Relaxed structures: Pm-3m BaZrO3(110) on Fd-3m La2Zr2O7(110)

3 cells of BaZrO3(110) on 1 of La2Zr2O7(110), with [1-11] along [1-10]; the film is strained by +5.0% and +5.0% in the plane and −3.0% along its normal. The learned potential PET-MAD placed the film on the substrate, for up to three pairs of terminations. DFT then relaxed up to 6 Å on each side of the interface, with the rest of the substrate held and the rest of the film rigid, and the same atoms of each slab alone.

The interface (21 Ba, 20 La, 133 O and 41 Zr atoms), relaxed in r2SCAN+rVV10:
215
Lattice="7.6252 0 0 0 10.7837 0 0 0 53.76" pbc="T T F"
O 1.7 8.136 7.071
O 5.925 8.134 7.077
La 3.809 9.623 7.299
Zr 0 9.255 7.396
O 1.493 0.008 7.624
O 6.132 0.007 7.623
O 3.814 0.68 8.944
La 1.927 6.744 9.077
La 5.697 6.744 9.071
O 3.81 8.34 9.11
Zr 1.81 1.202 9.24
Zr 5.815 1.199 9.239
O 0 2.134 9.165
O 3.813 5.228 9.154
O 0 5.549 9.223
O 0.003 8.571 9.23
O 2.254 2.711 10.616
O 5.368 2.712 10.612
O 1.597 10.747 10.762
O 6.027 10.748 10.764
Zr 3.811 4.118 10.923
La 7.624 4.053 10.917
Zr 0 9.361 11.143
La 3.812 9.314 11.152
O 2.242 5.39 11.426
O 5.381 5.387 11.431
O 1.597 8.108 11.404
O 6.028 8.105 11.4
O 3.813 0 12.962
La 1.906 1.348 12.962
La 5.719 1.348 12.962
O 0 2.696 12.962
O 3.813 3.158 12.962
O 0 5.854 12.962
Zr 1.906 6.74 12.962
Zr 5.719 6.74 12.962
O 3.813 7.626 12.962
O 0 10.322 12.962
O 2.233 5.392 14.541
O 5.392 5.392 14.541
O 1.579 8.088 14.541
O 6.046 8.088 14.541
La 0 4.044 14.868
Zr 3.813 4.044 14.868
Zr 0 9.436 14.868
La 3.813 9.436 14.868
O 1.579 0 15.195
O 6.046 0 15.195
O 2.233 2.696 15.195
O 5.392 2.696 15.195
O 3.813 0.462 16.774
Zr 1.906 1.348 16.774
Zr 5.719 1.348 16.774
O 0 2.234 16.774
O 3.813 4.93 16.774
O 0 5.392 16.774
La 1.906 6.74 16.774
La 5.719 6.74 16.774
O 3.813 8.088 16.774
O 0 8.55 16.774
O 1.579 0 18.354
O 6.046 0 18.354
O 2.233 2.696 18.354
O 5.392 2.696 18.354
La 0 4.044 18.681
Zr 3.813 4.044 18.681
Zr 0 9.436 18.681
La 3.813 9.436 18.681
O 2.233 5.392 19.008
O 5.392 5.392 19.008
O 1.579 8.088 19.008
O 6.046 8.088 19.008
O 3.813 0 20.587
La 1.906 1.348 20.587
La 5.719 1.348 20.587
O 0 2.696 20.587
O 3.813 3.158 20.587
O 0 5.854 20.587
Zr 1.906 6.74 20.587
Zr 5.719 6.74 20.587
O 3.813 7.626 20.587
O 0 10.322 20.587
O 1.555 8.274 21.966
O 5.988 8.115 22.104
O 2.274 5.391 22.18
O 5.352 5.408 22.177
La 3.798 9.266 22.428
Zr 7.549 9.321 22.477
La 0.032 4.083 22.592
Zr 3.816 4.071 22.575
O 6.018 0.02 22.75
O 5.46 2.73 22.787
O 2.217 2.587 22.862
O 1.19 10.563 23.673
Zr 5.762 1.305 24.23
O 3.848 8.012 24.229
O 3.799 0.597 24.316
O 0.031 5.403 24.397
O 7.379 8.348 24.363
Zr 1.852 1.423 24.521
O 7.62 2.257 24.523
O 3.868 4.782 24.515
La 5.675 6.556 24.452
La 2.048 6.359 24.921
O 6.267 0.016 25.719
Zr 0.367 9.579 25.801
La 4.022 9.593 26.048
O 1.97 8.407 26.172
O 1.737 0.403 26.432
O 4.804 7.198 26.714
O 4.227 1.751 27.118
O 1.746 5.342 27.124
O 7.103 8.886 27.401
Ba 4.168 4.464 28.005
Zr 2.844 1.075 28.34
Ba 6.502 0.785 28.366
Zr 5.61 7.822 28.445
O 4.286 9.65 28.369
O 1.668 2.694 28.54
Zr 0.555 4.524 28.495
O 6.79 6.066 28.586
Ba 1.679 7.877 28.626
O 6.584 3.333 29.532
O 4.155 6.915 29.709
O 1.582 10.59 29.657
O 4.102 1.605 29.917
O 1.599 5.242 29.974
O 6.734 8.737 30.02
O 6.772 0.779 31.244
Zr 5.482 2.652 31.204
Zr 0.389 9.849 31.234
Ba 4.215 9.847 31.222
Ba 1.753 2.607 31.337
O 4.242 4.355 31.304
Zr 3.026 6.205 31.317
O 1.776 7.953 31.337
Ba 6.846 6.27 31.359
O 4.261 1.699 32.7
O 6.803 3.496 32.7
O 1.72 5.293 32.7
O 4.261 7.091 32.7
O 6.803 8.888 32.7
O 1.72 10.685 32.7
Zr 2.99 0.8 34.139
Ba 6.803 0.8 34.139
O 1.72 2.597 34.139
Zr 0.449 4.395 34.139
Ba 4.261 4.395 34.139
O 6.803 6.192 34.139
Ba 1.72 7.989 34.139
Zr 5.532 7.989 34.139
O 4.261 9.787 34.139
O 4.261 1.699 35.578
O 6.803 3.496 35.578
O 1.72 5.293 35.578
O 4.261 7.091 35.578
O 6.803 8.888 35.578
O 1.72 10.685 35.578
O 6.803 0.8 37.016
Ba 1.72 2.597 37.016
Zr 5.532 2.597 37.016
O 4.261 4.395 37.016
Zr 2.99 6.192 37.016
Ba 6.803 6.192 37.016
O 1.72 7.989 37.016
Zr 0.449 9.787 37.016
Ba 4.261 9.787 37.016
O 4.261 1.699 38.455
O 6.803 3.496 38.455
O 1.72 5.293 38.455
O 4.261 7.091 38.455
O 6.803 8.888 38.455
O 1.72 10.685 38.455
Zr 2.99 0.8 39.894
Ba 6.803 0.8 39.894
O 1.72 2.597 39.894
Zr 0.449 4.395 39.894
Ba 4.261 4.395 39.894
O 6.803 6.192 39.894
Ba 1.72 7.989 39.894
Zr 5.532 7.989 39.894
O 4.261 9.787 39.894
O 4.261 1.699 41.332
O 6.803 3.496 41.332
O 1.72 5.293 41.332
O 4.261 7.091 41.332
O 6.803 8.888 41.332
O 1.72 10.685 41.332
Ba 1.789 2.631 42.72
Ba 6.873 6.226 42.72
Ba 4.331 9.821 42.72
O 6.768 0.786 42.788
Zr 5.574 2.606 42.797
O 4.226 4.38 42.788
Zr 3.032 6.201 42.797
O 1.685 7.975 42.788
Zr 0.49 9.795 42.797
O 4.064 1.561 43.963
O 1.522 5.156 43.963
O 6.606 8.75 43.963
O 6.536 3.319 44.466
O 3.995 6.913 44.466
O 1.453 10.508 44.466
O 1.649 2.565 45.541
O 6.733 6.16 45.541
O 4.191 9.754 45.541
Zr 3.163 0.889 45.563
Zr 0.621 4.483 45.563
Zr 5.705 8.078 45.563
Ba 6.727 0.727 45.724
Ba 4.185 4.321 45.724
Ba 1.644 7.916 45.724
O 4.399 1.799 46.692
O 1.857 5.394 46.692
O 6.94 8.988 46.692

The strained slab of Pm-3m BaZrO3(110) alone (21 Ba, 63 O and 21 Zr atoms), relaxed in r2SCAN+rVV10:
105
Lattice="7.6252 0 0 0 10.7837 0 0 0 33.6" pbc="T T F"
O 4.367 1.784 7.125
O 1.825 5.379 7.125
O 6.909 8.973 7.125
Ba 6.695 0.736 8.102
Ba 4.153 4.329 8.1
Ba 1.611 7.924 8.1
Zr 3.129 0.904 8.27
O 1.649 2.559 8.303
Zr 0.588 4.499 8.27
O 6.732 6.153 8.303
Zr 5.671 8.094 8.27
O 4.19 9.748 8.303
O 6.522 3.306 9.347
O 3.981 6.9 9.348
O 1.439 10.495 9.347
O 4.058 1.563 9.857
O 1.516 5.157 9.858
O 6.599 8.752 9.858
O 6.774 0.781 11.032
Zr 5.546 2.63 11.028
O 4.234 4.376 11.032
Zr 3.004 6.225 11.028
O 1.692 7.971 11.032
Zr 0.463 9.819 11.028
Ba 1.761 2.638 11.101
Ba 6.842 6.232 11.1
Ba 4.302 9.827 11.1
O 4.253 1.701 12.484
O 6.795 3.498 12.484
O 1.711 5.296 12.484
O 4.253 7.093 12.484
O 6.795 8.89 12.484
O 1.711 10.688 12.484
Zr 2.982 0.802 13.923
Ba 6.795 0.802 13.923
O 1.711 2.6 13.923
Zr 0.44 4.397 13.923
Ba 4.253 4.397 13.923
O 6.795 6.194 13.923
Ba 1.711 7.992 13.923
Zr 5.524 7.992 13.923
O 4.253 9.789 13.923
O 4.253 1.701 15.362
O 6.795 3.498 15.362
O 1.711 5.296 15.362
O 4.253 7.093 15.362
O 6.795 8.89 15.362
O 1.711 10.688 15.362
O 6.795 0.802 16.8
Ba 1.711 2.6 16.8
Zr 5.524 2.6 16.8
O 4.253 4.397 16.8
Zr 2.982 6.194 16.8
Ba 6.795 6.194 16.8
O 1.711 7.992 16.8
Zr 0.44 9.789 16.8
Ba 4.253 9.789 16.8
O 4.253 1.701 18.239
O 6.795 3.498 18.239
O 1.711 5.296 18.239
O 4.253 7.093 18.239
O 6.795 8.89 18.239
O 1.711 10.688 18.239
Zr 2.982 0.802 19.678
Ba 6.795 0.802 19.678
O 1.711 2.6 19.678
Zr 0.44 4.397 19.678
Ba 4.253 4.397 19.678
O 6.795 6.194 19.678
Ba 1.711 7.992 19.678
Zr 5.524 7.992 19.678
O 4.253 9.789 19.678
O 4.253 1.701 21.116
O 6.795 3.498 21.116
O 1.711 5.296 21.116
O 4.253 7.093 21.116
O 6.795 8.89 21.116
O 1.711 10.688 21.116
Ba 1.781 2.634 22.504
Ba 6.864 6.228 22.504
Ba 4.323 9.823 22.504
O 6.76 0.788 22.572
Zr 5.565 2.608 22.581
O 4.218 4.383 22.572
Zr 3.023 6.203 22.581
O 1.676 7.977 22.572
Zr 0.482 9.798 22.581
O 4.056 1.563 23.747
O 1.514 5.158 23.747
O 6.597 8.752 23.747
O 6.528 3.321 24.25
O 3.986 6.916 24.25
O 1.444 10.51 24.25
Zr 3.154 0.891 25.347
O 1.641 2.568 25.325
Zr 0.612 4.486 25.347
O 6.724 6.162 25.325
Zr 5.696 8.08 25.347
O 4.183 9.757 25.325
Ba 6.719 0.729 25.508
Ba 4.177 4.324 25.508
Ba 1.635 7.918 25.508
O 4.39 1.801 26.476
O 1.848 5.396 26.476
O 6.932 8.99 26.476
